Relaxed structures from a DFT study of these cases:
- MoCl5 adsorbed on a full inhibitor layer of hexafluoroacetylacetone (enol) (bound by Hhfac + NH2* → C5HO2F6* + NH3; 1.7 per nm²) on amorphous Si3N4 with 4.3 NH2 and 4.3 NH per nm²
- the reaction N-H* + MoCl5 → N-MoCl4* + HCl at a full inhibitor layer of hexafluoroacetylacetone (enol) (bound by Hhfac + NH2* → C5HO2F6* + NH3; 1.7 per nm²) on amorphous Si3N4 with 4.3 NH2 and 4.3 NH per nm²
- the reaction [C5HF6O2]* + MoCl5 → Cl* + [C5HF6O2]MoCl4 at a full inhibitor layer of hexafluoroacetylacetone (enol) (bound by Hhfac + NH2* → C5HO2F6* + NH3; 1.7 per nm²) on amorphous Si3N4 with 4.3 NH2 and 4.3 NH per nm²
- MoCl5 adsorbed on a full inhibitor layer of hexafluoroacetylacetone (enol) (bound by Hhfac + NH2* → C5HO2F6* + NH3; 1.7 per nm²), less one molecule per cell, on amorphous Si3N4 with 4.3 NH2 and 4.3 NH per nm²
- the reaction N-H* + MoCl5 → N-MoCl4* + HCl at a full inhibitor layer of hexafluoroacetylacetone (enol) (bound by Hhfac + NH2* → C5HO2F6* + NH3; 1.7 per nm²), less one molecule per cell, on amorphous Si3N4 with 4.3 NH2 and 4.3 NH per nm²
- the reaction [C5HF6O2]* + MoCl5 → Cl* + [C5HF6O2]MoCl4 at a full inhibitor layer of hexafluoroacetylacetone (enol) (bound by Hhfac + NH2* → C5HO2F6* + NH3; 1.7 per nm²), less one molecule per cell, on amorphous Si3N4 with 4.3 NH2 and 4.3 NH per nm²

They can include metastable forms and reference structures, such as a clean host or a free molecule. Learned potentials proposed many of the starting structures, and made any amorphous part.

A slab (C10Cl5F12H26MoN44O4Si31, net moment 1 μB), relaxed in r2SCAN+rVV10 with the first 39 atoms held:
133
Lattice="10.7284 0 0 0.5929 10.8538 0 0 0 27.5" pbc="T T F"
H 2.188 4.547 6
H 5.754 2.33 6.18
H 10.494 4.261 6.169
H 3.997 7.335 6.398
H 6.981 8.052 6.417
H 3.483 2.948 6.589
H 6.258 10.457 6.727
H 5.228 4.859 6.786
Si 1.007 4.577 6.898
H 1.956 8.568 7.009
H 10.335 1.802 7.178
N 3.734 6.919 7.282
Si 5.192 1.868 7.478
N 3.711 2.662 7.536
N 8.811 6.255 7.483
H 2.967 10.382 7.474
N 5.474 0.144 7.553
H 8.732 0.884 7.605
H 11.187 8.916 7.608
N 0.959 6.191 7.706
Si 7.428 7.49 7.714
N 8.138 0.096 7.828
Si 4.791 5.75 7.882
Si 2.231 7.385 7.867
N 10.335 8.554 8.019
N 1.193 3.546 8.275
Si 10.277 6.88 8.401
N 3.258 10.443 8.433
Si 10.619 2.415 8.501
N 6.178 6.616 8.522
Si 6.697 0.455 8.707
N 6.376 2.136 8.839
Si 2.889 3.427 8.774
Si 9.291 9.658 8.783
Si 8.696 4.95 8.914
N 7.897 8.588 8.904
N 9.094 3.269 8.985
N 3.942 4.813 9.137
N 2.371 7.853 9.543
Si 2.262 0.799 9.616
N 0.537 1.13 9.563
Si 3.474 9.258 9.632
Si 7.5 3.024 9.842
N 9.799 5.968 9.777
N 7.262 4.737 9.87
N 3.085 2.261 9.996
N 4.982 8.642 10.018
Si 6.648 8.92 10.039
Si 6.423 6.193 10.217
N 7.101 10.53 10.349
N 9.64 10.504 10.327
Si 3.914 5.1 10.827
N 3.435 10.558 10.809
Si 10.524 0.252 10.905
Si 1.952 7.069 11.12
N 7.051 7.584 11.074
N 5.006 6.298 11.221
N 2.294 5.349 11.285
Si 10.036 5.729 11.429
N 7.805 2.46 11.458
Si 8.418 10.328 11.53
Si 3.666 2.455 11.624
N 4.635 3.805 11.605
Si 4.692 7.942 11.637
N 0.961 9.664 11.615
N 10.529 4.102 11.765
N 11.093 7.044 11.779
N 3.033 7.999 12.147
N 4.755 1.274 12.237
N 10.504 1.351 12.276
Si 9.448 2.772 12.27
Si 4.397 10.714 12.263
Si 1.431 4.247 12.387
N 8.667 5.946 12.433
N 8.94 8.838 12.395
H 5.1 4.02 12.484
Si 7.95 7.459 12.488
Si 10.631 8.567 12.469
Si 6.471 1.781 12.573
N 2.214 2.696 12.556
N 5.288 9.275 12.599
N 7.394 0.383 12.906
Si 2.138 9.364 12.855
Si 1.303 1.389 13.198
H 8.574 5.261 13.179
N 2.948 10.836 13.311
H 5.555 9.151 13.568
N 6.231 2.896 13.83
H 7.948 10.726 13.78
N 9.097 3.255 13.895
O 6.957 7.423 13.862
N 0.872 8.829 13.882
N 1.3 4.806 14.006
F 4.647 5.861 14.131
H 6.995 3.452 14.185
H 0.951 5.742 14.177
H 9.94 3.647 14.313
H 5.428 2.842 14.442
H 8.762 2.527 14.514
H 2.092 4.606 14.603
H 0.897 8.243 14.701
O 0.786 1.7 14.761
C 6.762 6.613 14.876
O 9.715 6.916 14.912
C 5.271 6.465 15.156
O 3.479 2.998 15.287
F 4.713 7.687 15.292
C 7.656 5.996 15.683
C 9.082 6.22 15.68
Cl 5.249 10.804 15.856
C 0.955 1.572 16.047
Cl 8.092 9.503 16.142
F 9.339 1.31 16.263
F 5.012 5.775 16.259
C 3.152 2.691 16.42
F 11.166 10.385 16.38
H 7.251 5.377 16.472
C 10.517 0.827 16.699
F 9.702 4.176 16.747
C 1.959 2.01 16.843
C 9.838 5.516 16.839
F 0.406 5.805 16.823
F 5.353 3.239 17.162
C 4.086 3.134 17.582
Mo 6.374 9.971 17.649
H 1.857 1.807 17.898
F 10.52 0.926 18.033
F 3.686 4.334 18.033
F 9.334 5.887 18.025
Cl 6.548 7.833 18.347
F 4.07 2.29 18.622
Cl 6.907 0.59 18.835
Cl 4.38 10.059 18.809

A slab (C10Cl5F12H26MoN44O4Si31, net moment 1 μB), relaxed in r2SCAN+rVV10 with the first 39 atoms held:
133
Lattice="10.7284 0 0 0.5929 10.8538 0 0 0 27.5" pbc="T T F"
H 2.188 4.547 6
H 5.754 2.33 6.18
H 10.494 4.261 6.169
H 3.997 7.335 6.398
H 6.981 8.052 6.417
H 3.483 2.948 6.589
H 6.258 10.457 6.727
H 5.228 4.859 6.786
Si 1.007 4.577 6.898
H 1.956 8.568 7.009
H 10.335 1.802 7.178
N 3.734 6.919 7.282
Si 5.192 1.868 7.478
N 3.711 2.662 7.536
N 8.811 6.255 7.483
H 2.967 10.382 7.474
N 5.474 0.144 7.553
H 8.732 0.884 7.605
H 11.187 8.916 7.608
N 0.959 6.191 7.706
Si 7.428 7.49 7.714
N 8.138 0.096 7.828
Si 4.791 5.75 7.882
Si 2.231 7.385 7.867
N 10.335 8.554 8.019
N 1.193 3.546 8.275
Si 10.277 6.88 8.401
N 3.258 10.443 8.433
Si 10.619 2.415 8.501
N 6.178 6.616 8.522
Si 6.697 0.455 8.707
N 6.376 2.136 8.839
Si 2.889 3.427 8.774
Si 9.291 9.658 8.783
Si 8.696 4.95 8.914
N 7.897 8.588 8.904
N 9.094 3.269 8.985
N 3.942 4.813 9.137
N 2.371 7.853 9.543
Si 2.259 0.796 9.615
N 0.534 1.124 9.554
Si 3.478 9.257 9.631
Si 7.5 3.028 9.84
N 9.797 5.972 9.781
N 7.262 4.74 9.866
N 3.073 2.263 10
N 4.983 8.636 10.016
Si 6.645 8.921 10.04
Si 6.426 6.197 10.22
N 7.101 10.532 10.35
N 9.638 10.491 10.324
Si 3.921 5.099 10.827
N 3.432 10.556 10.807
Si 10.519 0.246 10.895
Si 1.956 7.066 11.118
N 7.05 7.591 11.09
N 5.011 6.295 11.226
N 2.3 5.348 11.284
Si 10.035 5.732 11.433
N 7.803 2.48 11.457
Si 8.416 10.306 11.53
Si 3.667 2.458 11.623
N 4.64 3.802 11.605
Si 4.696 7.939 11.636
N 0.959 9.667 11.624
N 10.536 4.11 11.771
N 11.1 7.04 11.787
N 3.035 7.997 12.143
N 4.753 1.273 12.226
N 10.501 1.357 12.251
Si 9.45 2.779 12.27
Si 4.395 10.713 12.257
Si 1.439 4.259 12.395
N 8.662 5.943 12.439
N 8.958 8.83 12.4
Si 6.472 1.772 12.549
H 5.108 4.009 12.487
Si 7.954 7.463 12.505
Si 10.643 8.562 12.477
N 2.229 2.708 12.582
N 5.276 9.274 12.6
Si 2.147 9.363 12.848
N 7.33 0.338 12.883
Si 1.291 1.387 13.174
H 8.574 5.264 13.188
N 2.946 10.839 13.305
H 5.627 9.167 13.541
H 7.659 0.071 13.802
N 6.242 2.897 13.81
N 9.112 3.23 13.905
O 6.994 7.457 13.908
N 0.892 8.822 13.897
N 1.309 4.837 14.005
H 7.06 3.37 14.176
H 0.951 5.769 14.168
F 4.703 5.908 14.193
H 9.945 3.662 14.304
H 8.868 2.46 14.524
H 5.579 2.667 14.537
H 2.059 4.631 14.65
O 0.805 1.731 14.739
H 0.956 8.168 14.662
C 6.813 6.662 14.942
O 9.743 6.961 14.868
O 9.105 0.407 15.243
C 5.325 6.49 15.233
F 4.755 7.699 15.41
F 3.415 1.69 15.587
C 9.147 6.285 15.685
C 7.722 6.073 15.754
C 1.111 1.227 15.912
C 10.334 10.824 16.177
F 5.085 5.756 16.316
C 2.419 1.762 16.485
F 8.565 9.257 16.504
C 0.321 0.403 16.631
F 9.948 4.249 16.629
H 7.341 5.452 16.554
F 2.267 3.064 16.799
C 9.972 5.583 16.797
F 0.513 5.98 16.781
Cl 7.146 2.522 17.022
C 9.69 9.716 17.048
F 10.531 8.679 17.218
H 0.678 0.048 17.587
F 2.802 1.113 17.585
F 9.458 5.849 18.008
F 9.399 10.2 18.27
Cl 6.365 4.698 19.241
Cl 9.445 2.432 19.313
Mo 7.222 2.626 19.37
Cl 5.822 0.89 19.456
Cl 7.238 2.777 21.666

A slab (C10Cl5F12H26MoN44O4Si31, net moment 1 μB), relaxed in r2SCAN+rVV10 with the first 39 atoms held:
133
Lattice="10.7284 0 0 0.5929 10.8538 0 0 0 27.5" pbc="T T F"
H 2.188 4.547 6
H 5.754 2.33 6.18
H 10.494 4.261 6.169
H 3.997 7.335 6.398
H 6.981 8.052 6.417
H 3.483 2.948 6.589
H 6.258 10.457 6.727
H 5.228 4.859 6.786
Si 1.007 4.577 6.898
H 1.956 8.568 7.009
H 10.335 1.802 7.178
N 3.734 6.919 7.282
Si 5.192 1.868 7.478
N 3.711 2.662 7.536
N 8.811 6.255 7.483
H 2.967 10.382 7.474
N 5.474 0.144 7.553
H 8.732 0.884 7.605
H 11.187 8.916 7.608
N 0.959 6.191 7.706
Si 7.428 7.49 7.714
N 8.138 0.096 7.828
Si 4.791 5.75 7.882
Si 2.231 7.385 7.867
N 10.335 8.554 8.019
N 1.193 3.546 8.275
Si 10.277 6.88 8.401
N 3.258 10.443 8.433
Si 10.619 2.415 8.501
N 6.178 6.616 8.522
Si 6.697 0.455 8.707
N 6.376 2.136 8.839
Si 2.889 3.427 8.774
Si 9.291 9.658 8.783
Si 8.696 4.95 8.914
N 7.897 8.588 8.904
N 9.094 3.269 8.985
N 3.942 4.813 9.137
N 2.371 7.853 9.543
Si 2.262 0.799 9.616
N 0.536 1.13 9.563
Si 3.473 9.257 9.632
Si 7.5 3.024 9.842
N 9.799 5.968 9.777
N 7.262 4.737 9.869
N 3.084 2.26 9.996
N 4.982 8.641 10.018
Si 6.648 8.92 10.039
Si 6.423 6.193 10.218
N 7.102 10.53 10.349
N 9.64 10.503 10.327
Si 3.915 5.1 10.827
N 3.434 10.557 10.81
Si 10.524 0.251 10.906
Si 1.951 7.068 11.121
N 7.052 7.584 11.074
N 5.007 6.298 11.222
N 2.294 5.349 11.285
Si 10.035 5.729 11.429
N 7.805 2.461 11.458
Si 8.417 10.327 11.53
Si 3.666 2.455 11.625
N 4.635 3.804 11.605
Si 4.691 7.942 11.637
N 0.961 9.663 11.616
N 10.529 4.102 11.765
N 11.092 7.044 11.78
N 3.032 7.999 12.147
N 4.755 1.274 12.236
N 10.504 1.351 12.275
Si 9.448 2.772 12.27
Si 4.398 10.714 12.264
Si 1.431 4.247 12.387
N 8.665 5.944 12.433
N 8.94 8.837 12.398
H 5.101 4.019 12.484
Si 7.949 7.458 12.489
Si 10.631 8.567 12.471
Si 6.471 1.781 12.573
N 2.214 2.695 12.557
N 5.288 9.274 12.601
N 7.394 0.384 12.906
Si 2.138 9.364 12.856
Si 1.302 1.388 13.199
H 8.574 5.261 13.179
N 2.949 10.836 13.313
H 5.555 9.149 13.569
N 6.23 2.894 13.831
H 7.948 10.725 13.779
N 9.096 3.256 13.894
O 6.951 7.419 13.86
N 0.872 8.828 13.884
N 1.302 4.806 14.007
F 4.651 5.828 14.126
H 6.993 3.451 14.187
H 0.958 5.742 14.179
H 9.939 3.647 14.313
H 5.426 2.839 14.442
H 8.761 2.528 14.513
H 2.094 4.601 14.603
H 0.896 8.246 14.705
O 0.781 1.696 14.761
C 6.758 6.605 14.871
O 9.708 6.923 14.907
C 5.266 6.447 15.148
O 3.478 2.974 15.285
F 4.698 7.664 15.274
C 7.654 5.99 15.677
C 9.078 6.224 15.676
Cl 5.203 10.752 15.887
C 0.947 1.567 16.047
Cl 8.074 9.504 16.132
F 9.329 1.325 16.267
F 5.011 5.762 16.256
C 3.15 2.673 16.419
F 11.14 10.388 16.37
H 7.252 5.365 16.463
C 10.504 0.828 16.697
C 1.954 1.997 16.843
F 9.71 4.186 16.75
C 9.838 5.528 16.837
F 0.404 5.825 16.819
F 5.351 3.221 17.158
C 4.085 3.115 17.58
Mo 6.375 9.959 17.663
H 1.85 1.795 17.898
F 10.511 0.919 18.031
F 3.685 4.314 18.035
F 9.332 5.901 18.022
Cl 6.575 7.824 18.362
F 4.07 2.269 18.618
Cl 6.915 0.603 18.81
Cl 4.411 10.044 18.872

A slab (C10F12H26N44O4Si31), relaxed in r2SCAN+rVV10 with the first 39 atoms held:
127
Lattice="10.7284 0 0 0.5929 10.8538 0 0 0 25" pbc="T T F"
H 2.188 4.547 6
H 5.754 2.33 6.18
H 10.494 4.261 6.169
H 3.997 7.335 6.398
H 6.981 8.052 6.418
H 3.483 2.948 6.589
H 6.258 10.457 6.727
H 5.228 4.859 6.786
Si 1.007 4.577 6.898
H 1.956 8.568 7.009
H 10.335 1.802 7.179
N 3.734 6.919 7.282
Si 5.192 1.868 7.478
N 3.711 2.662 7.536
N 8.811 6.255 7.483
H 2.967 10.382 7.474
N 5.474 0.144 7.553
H 8.732 0.884 7.606
H 11.187 8.916 7.608
N 0.959 6.191 7.706
Si 7.428 7.49 7.714
N 8.138 0.096 7.828
Si 4.791 5.75 7.882
Si 2.231 7.385 7.867
N 10.335 8.554 8.019
N 1.193 3.546 8.275
Si 10.277 6.88 8.401
N 3.258 10.443 8.433
Si 10.619 2.415 8.501
N 6.178 6.616 8.522
Si 6.697 0.455 8.707
N 6.376 2.136 8.839
Si 2.889 3.427 8.774
Si 9.291 9.658 8.783
Si 8.696 4.95 8.914
N 7.897 8.588 8.904
N 9.094 3.269 8.985
N 3.942 4.813 9.137
N 2.371 7.853 9.543
Si 2.26 0.798 9.613
N 0.535 1.127 9.553
Si 3.482 9.261 9.632
Si 7.501 3.027 9.841
N 9.799 5.971 9.785
N 7.27 4.737 9.883
N 3.074 2.264 10
N 4.982 8.646 10.026
Si 6.642 8.917 10.036
Si 6.422 6.193 10.21
N 7.101 10.529 10.348
N 9.639 10.503 10.324
Si 3.915 5.102 10.826
N 3.42 10.562 10.807
Si 10.525 0.249 10.89
Si 1.95 7.07 11.117
N 7.055 7.582 11.078
N 5.01 6.294 11.228
N 2.292 5.35 11.289
Si 10.031 5.737 11.441
N 7.805 2.461 11.459
Si 8.416 10.33 11.521
Si 3.665 2.456 11.623
N 4.631 3.805 11.608
Si 4.692 7.941 11.625
N 0.956 9.664 11.611
N 10.524 4.11 11.786
N 11.094 7.047 11.796
N 3.033 7.994 12.146
N 4.758 1.271 12.222
Si 4.4 10.71 12.241
N 10.508 1.353 12.254
Si 9.447 2.769 12.273
Si 1.433 4.255 12.395
N 8.939 8.847 12.405
H 5.096 4.019 12.487
N 8.675 5.964 12.468
Si 7.943 7.471 12.496
Si 10.632 8.575 12.476
Si 6.47 1.782 12.56
N 2.219 2.703 12.575
N 5.284 9.269 12.606
Si 2.149 9.366 12.833
N 7.4 0.391 12.901
Si 1.303 1.379 13.168
H 8.574 5.274 13.207
N 2.958 10.834 13.3
H 5.447 9.128 13.595
N 6.213 2.889 13.828
H 7.911 10.706 13.752
N 9.096 3.214 13.914
O 6.953 7.452 13.893
N 0.888 8.851 13.89
N 1.322 4.81 14.02
H 6.991 3.399 14.219
H 1.043 5.767 14.196
F 4.668 5.889 14.179
H 9.932 3.611 14.342
H 8.78 2.457 14.51
H 5.443 2.731 14.467
H 2.069 4.535 14.643
H 0.933 8.223 14.677
O 0.783 1.655 14.754
C 6.773 6.671 14.929
O 9.692 7.09 14.94
C 5.285 6.474 15.214
O 3.578 2.14 15.324
F 4.701 7.674 15.405
F 5.758 10.552 15.404
F 9.44 0.212 15.524
C 9.101 6.382 15.73
C 0.949 0.937 15.836
C 7.684 6.114 15.764
C 3.39 1.148 16.003
F 5.057 5.731 16.299
C 2.119 0.614 16.432
C 4.662 0.385 16.46
C 10.348 0.514 16.456
H 7.307 5.497 16.566
F 9.828 4.37 16.785
F 0.464 6.057 16.824
F 5.609 1.232 16.868
C 9.91 5.709 16.869
F 9.848 1.538 17.179
F 11.072 10.318 17.274
H 2.69 10.784 17.267
F 5.032 10.355 17.44
F 9.418 6.07 18.068

A slab (C10Cl5F12H26MoN44O4Si31, net moment 1 μB), relaxed in r2SCAN+rVV10 with the first 39 atoms held:
133
Lattice="10.7284 0 0 0.5929 10.8538 0 0 0 27.5" pbc="T T F"
H 2.188 4.547 6
H 5.754 2.33 6.18
H 10.494 4.261 6.169
H 3.997 7.335 6.398
H 6.981 8.052 6.417
H 3.483 2.948 6.589
H 6.258 10.457 6.727
H 5.228 4.859 6.786
Si 1.007 4.577 6.898
H 1.956 8.568 7.009
H 10.335 1.802 7.178
N 3.734 6.919 7.282
Si 5.192 1.868 7.478
N 3.711 2.662 7.536
N 8.811 6.255 7.483
H 2.967 10.382 7.474
N 5.474 0.144 7.553
H 8.732 0.884 7.605
H 11.187 8.916 7.608
N 0.959 6.191 7.706
Si 7.428 7.49 7.714
N 8.138 0.096 7.828
Si 4.791 5.75 7.882
Si 2.231 7.385 7.867
N 10.335 8.554 8.019
N 1.193 3.546 8.275
Si 10.277 6.88 8.401
N 3.258 10.443 8.433
Si 10.619 2.415 8.501
N 6.178 6.616 8.522
Si 6.697 0.455 8.707
N 6.376 2.136 8.839
Si 2.889 3.427 8.774
Si 9.291 9.658 8.783
Si 8.696 4.95 8.914
N 7.897 8.588 8.904
N 9.094 3.269 8.985
N 3.942 4.813 9.137
N 2.371 7.853 9.543
N 0.543 1.132 9.54
Si 2.264 0.8 9.613
Si 3.487 9.264 9.632
Si 7.497 3.031 9.84
N 9.796 5.974 9.801
N 7.274 4.745 9.887
N 3.053 2.277 10.02
N 4.985 8.645 10.027
Si 6.646 8.916 10.046
Si 6.424 6.2 10.219
N 7.104 10.53 10.336
N 9.65 10.529 10.297
Si 3.931 5.086 10.827
N 3.427 10.562 10.8
Si 10.539 0.252 10.873
Si 1.963 7.078 11.1
N 7.03 7.59 11.123
N 5.001 6.293 11.215
N 2.304 5.344 11.3
N 7.801 2.474 11.445
Si 10.01 5.753 11.468
N 0.976 9.647 11.545
Si 8.43 10.346 11.489
Si 3.67 2.452 11.639
N 4.649 3.791 11.605
Si 4.697 7.938 11.626
N 10.523 4.117 11.825
N 0.392 7.037 11.81
N 3.029 7.992 12.136
N 4.756 1.254 12.195
N 10.53 1.348 12.241
Si 4.399 10.704 12.243
Si 9.432 2.743 12.278
Si 1.436 4.238 12.34
N 8.964 8.86 12.328
Si 10.636 8.598 12.425
H 5.066 4.02 12.508
N 8.714 6.031 12.548
Si 6.468 1.781 12.553
N 2.219 2.732 12.636
Si 7.938 7.523 12.551
N 5.269 9.258 12.619
N 7.416 0.4 12.845
Si 2.143 9.375 12.806
Si 1.302 1.365 13.206
H 8.528 5.339 13.272
N 2.95 10.826 13.283
H 1.224 6.156 13.583
H 5.374 9.112 13.614
H 8.087 10.81 13.74
N 0.853 8.901 13.841
N 6.172 2.793 13.861
N 9.041 3.183 13.867
N 1.335 5.172 13.932
O 7.121 7.561 14.025
Cl 4.59 5.806 14.237
H 6.81 3.464 14.257
H 9.743 3.653 14.418
H 8.537 2.55 14.469
H 5.396 2.561 14.47
H 0.858 8.45 14.742
O 0.783 1.617 14.778
F 8.606 9.646 15.121
O 3.77 1.569 15.226
F 6.481 10.11 15.154
H 4.133 5.188 15.3
C 7.152 7.839 15.315
O 7.388 4.896 15.381
Mo 1.195 5.417 15.748
C 7.429 9.287 15.663
Cl 10.071 6.806 15.825
C 0.916 0.956 15.908
F 9.264 1.014 15.922
C 3.383 1.036 16.246
C 6.997 5.569 16.308
C 6.949 7.006 16.354
Cl 2.372 7.263 16.461
C 10.327 0.544 16.579
C 2.04 0.636 16.58
Cl 2.96 4.174 16.648
F 10.825 10.059 16.632
Cl 10.59 3.917 16.843
F 7.508 9.515 16.966
F 5.62 1.123 17.078
H 6.872 7.459 17.331
C 4.383 0.778 17.402
F 6.329 3.596 17.449
H 1.902 0.122 17.523
C 6.626 4.876 17.641
F 4.965 10.323 17.738
F 10.26 0.985 17.842
F 5.576 5.476 18.224
F 4.022 1.473 18.494
F 7.662 4.951 18.494

A slab (C10Cl4F12H25MoN44O4Si31, net moment 1 μB), relaxed in r2SCAN+rVV10 with the first 39 atoms held:
131
Lattice="10.7284 0 0 0.5929 10.8538 0 0 0 27.5" pbc="T T F"
H 2.188 4.547 6
H 5.754 2.33 6.18
H 10.494 4.261 6.169
H 3.997 7.335 6.398
H 6.981 8.052 6.417
H 3.483 2.948 6.589
H 6.258 10.457 6.727
H 5.228 4.859 6.786
Si 1.007 4.577 6.898
H 1.956 8.568 7.009
H 10.335 1.802 7.178
N 3.734 6.919 7.282
Si 5.192 1.868 7.478
N 3.711 2.662 7.536
N 8.811 6.255 7.483
H 2.967 10.382 7.474
N 5.474 0.144 7.553
H 8.732 0.884 7.605
H 11.187 8.916 7.608
N 0.959 6.191 7.706
Si 7.428 7.49 7.714
N 8.138 0.096 7.828
Si 4.791 5.75 7.882
Si 2.231 7.385 7.867
N 10.335 8.554 8.019
N 1.193 3.546 8.275
Si 10.277 6.88 8.401
N 3.258 10.443 8.433
Si 10.619 2.415 8.501
N 6.178 6.616 8.522
Si 6.697 0.455 8.707
N 6.376 2.136 8.839
Si 2.889 3.427 8.774
Si 9.291 9.658 8.783
Si 8.696 4.95 8.914
N 7.897 8.588 8.904
N 9.094 3.269 8.985
N 3.942 4.813 9.137
N 2.371 7.853 9.543
N 0.545 1.137 9.547
Si 2.264 0.798 9.611
Si 3.483 9.26 9.634
Si 7.495 3.033 9.841
N 9.794 5.966 9.791
N 7.275 4.747 9.892
N 3.067 2.267 10.004
N 4.982 8.642 10.043
Si 6.644 8.913 10.047
Si 6.421 6.2 10.22
N 7.107 10.527 10.336
N 9.656 10.53 10.297
Si 3.939 5.085 10.827
N 3.42 10.56 10.804
Si 10.54 0.263 10.881
Si 1.967 7.076 11.11
N 7.038 7.582 11.117
N 5.009 6.288 11.243
N 2.324 5.35 11.313
N 7.795 2.484 11.456
Si 10.028 5.758 11.454
Si 8.436 10.333 11.483
Si 3.683 2.448 11.616
N 4.685 3.776 11.567
Si 4.689 7.936 11.646
N 0.978 9.667 11.565
N 11.109 7.06 11.746
N 10.533 4.121 11.811
N 4.754 1.241 12.185
N 3.024 7.994 12.158
Si 4.385 10.7 12.248
N 10.531 1.364 12.252
Si 9.438 2.764 12.274
N 8.963 8.856 12.319
Si 1.45 4.266 12.367
Si 10.637 8.588 12.4
Si 6.467 1.754 12.542
H 5.1 4 12.467
Si 7.945 7.52 12.538
N 2.245 2.741 12.599
N 8.761 6.049 12.578
N 5.264 9.262 12.632
N 7.422 0.382 12.84
Si 2.125 9.374 12.836
Si 1.32 1.401 13.186
H 8.495 5.304 13.221
N 2.936 10.836 13.301
H 5.391 9.125 13.626
H 8.129 10.814 13.741
N 0.813 8.887 13.847
N 6.155 2.706 13.893
N 9.034 3.221 13.867
N 1.196 5.044 13.972
H 10.956 5.366 14.04
O 7.085 7.569 14
H 6.713 3.441 14.299
H 8.421 2.627 14.407
H 5.358 2.456 14.465
H 9.813 3.486 14.455
Cl 4.066 5.061 14.505
H 0.836 8.34 14.692
O 0.845 1.804 14.75
O 7.201 4.954 15.082
F 8.791 9.481 15.149
F 6.707 10.115 15.172
C 7.202 7.803 15.294
O 3.697 1.553 15.381
F 9.208 0.863 15.649
Mo 2.102 5.564 15.56
C 7.583 9.217 15.673
C 0.814 1.164 15.897
Cl 3.018 7.653 15.924
C 6.86 5.526 16.095
Cl 10.77 6.471 16.234
C 3.239 0.928 16.315
C 6.984 6.939 16.304
C 10.156 1.215 16.523
C 1.848 0.649 16.595
F 9.892 2.486 16.898
F 6.027 3.47 16.947
F 7.66 9.414 16.985
Cl 2.172 4.008 17.145
F 5.428 0.874 17.271
C 6.339 4.711 17.298
H 6.959 7.325 17.312
C 4.193 0.427 17.432
F 4.813 9.93 17.438
H 1.615 0.153 17.527
F 10.042 0.437 17.6
F 5.252 5.289 17.838
F 7.288 4.661 18.25
F 3.758 0.823 18.644

A slab (C10F12H26N44O4Si31), relaxed in r2SCAN+rVV10 with the first 39 atoms held:
127
Lattice="10.7284 0 0 0.5929 10.8538 0 0 0 25" pbc="T T F"
H 2.188 4.547 6
H 5.754 2.33 6.18
H 10.494 4.261 6.169
H 3.997 7.335 6.398
H 6.981 8.052 6.418
H 3.483 2.948 6.589
H 6.258 10.457 6.727
H 5.228 4.859 6.786
Si 1.007 4.577 6.898
H 1.956 8.568 7.009
H 10.335 1.802 7.179
N 3.734 6.919 7.282
Si 5.192 1.868 7.478
N 3.711 2.662 7.536
N 8.811 6.255 7.483
H 2.967 10.382 7.474
N 5.474 0.144 7.553
H 8.732 0.884 7.606
H 11.187 8.916 7.608
N 0.959 6.191 7.706
Si 7.428 7.49 7.714
N 8.138 0.096 7.828
Si 4.791 5.75 7.882
Si 2.231 7.385 7.867
N 10.335 8.554 8.019
N 1.193 3.546 8.275
Si 10.277 6.88 8.401
N 3.258 10.443 8.433
Si 10.619 2.415 8.501
N 6.178 6.616 8.522
Si 6.697 0.455 8.707
N 6.376 2.136 8.839
Si 2.889 3.427 8.774
Si 9.291 9.658 8.783
Si 8.696 4.95 8.914
N 7.897 8.588 8.904
N 9.094 3.269 8.985
N 3.942 4.813 9.137
N 2.371 7.853 9.543
Si 2.26 0.798 9.613
N 0.535 1.127 9.553
Si 3.482 9.261 9.632
Si 7.5 3.027 9.841
N 9.799 5.971 9.785
N 7.27 4.737 9.882
N 3.073 2.264 10.001
N 4.982 8.645 10.025
Si 6.643 8.917 10.036
Si 6.422 6.193 10.21
N 7.101 10.529 10.348
N 9.639 10.503 10.324
Si 3.915 5.102 10.826
N 3.42 10.562 10.807
Si 10.525 0.249 10.891
Si 1.949 7.07 11.117
N 7.056 7.582 11.077
N 5.011 6.294 11.227
N 2.291 5.349 11.288
Si 10.03 5.737 11.441
N 7.804 2.462 11.46
Si 8.417 10.329 11.521
Si 3.666 2.456 11.624
N 4.632 3.805 11.607
Si 4.692 7.941 11.624
N 0.957 9.664 11.612
N 10.523 4.11 11.787
N 11.094 7.047 11.796
N 3.033 7.993 12.145
N 4.758 1.271 12.221
Si 4.401 10.711 12.241
N 10.508 1.354 12.254
Si 9.447 2.77 12.275
Si 1.433 4.255 12.396
N 8.94 8.847 12.405
H 5.098 4.019 12.486
N 8.674 5.964 12.47
Si 7.943 7.471 12.497
Si 10.633 8.575 12.477
Si 6.47 1.782 12.561
N 2.22 2.703 12.577
N 5.284 9.27 12.604
Si 2.149 9.366 12.833
N 7.401 0.39 12.901
Si 1.303 1.379 13.168
H 8.575 5.275 13.209
N 2.958 10.834 13.3
H 5.452 9.129 13.591
N 6.212 2.885 13.831
H 7.915 10.707 13.752
N 9.095 3.214 13.915
O 6.947 7.453 13.89
N 0.89 8.849 13.889
N 1.32 4.813 14.02
H 6.989 3.399 14.221
H 1.039 5.77 14.193
F 4.679 5.866 14.183
H 9.93 3.612 14.344
H 8.778 2.458 14.512
H 5.442 2.728 14.469
H 2.069 4.542 14.643
H 0.934 8.222 14.677
O 0.78 1.656 14.753
C 6.77 6.679 14.933
O 9.686 7.104 14.934
C 5.283 6.471 15.214
O 3.58 2.113 15.335
F 4.684 7.668 15.385
F 5.791 10.588 15.371
F 9.438 0.184 15.511
C 9.099 6.404 15.734
C 0.936 0.934 15.835
C 7.683 6.137 15.775
C 3.379 1.115 16.002
F 5.058 5.74 16.308
C 10.329 0.524 16.447
C 2.102 0.597 16.432
C 4.642 0.334 16.452
H 7.309 5.527 16.585
F 9.828 4.406 16.81
F 0.467 6.091 16.821
C 9.912 5.746 16.877
F 5.558 1.163 16.959
F 9.809 1.57 17.125
F 11.045 10.358 17.304
H 2.664 10.764 17.264
F 4.989 10.231 17.356
F 9.427 6.123 18.074
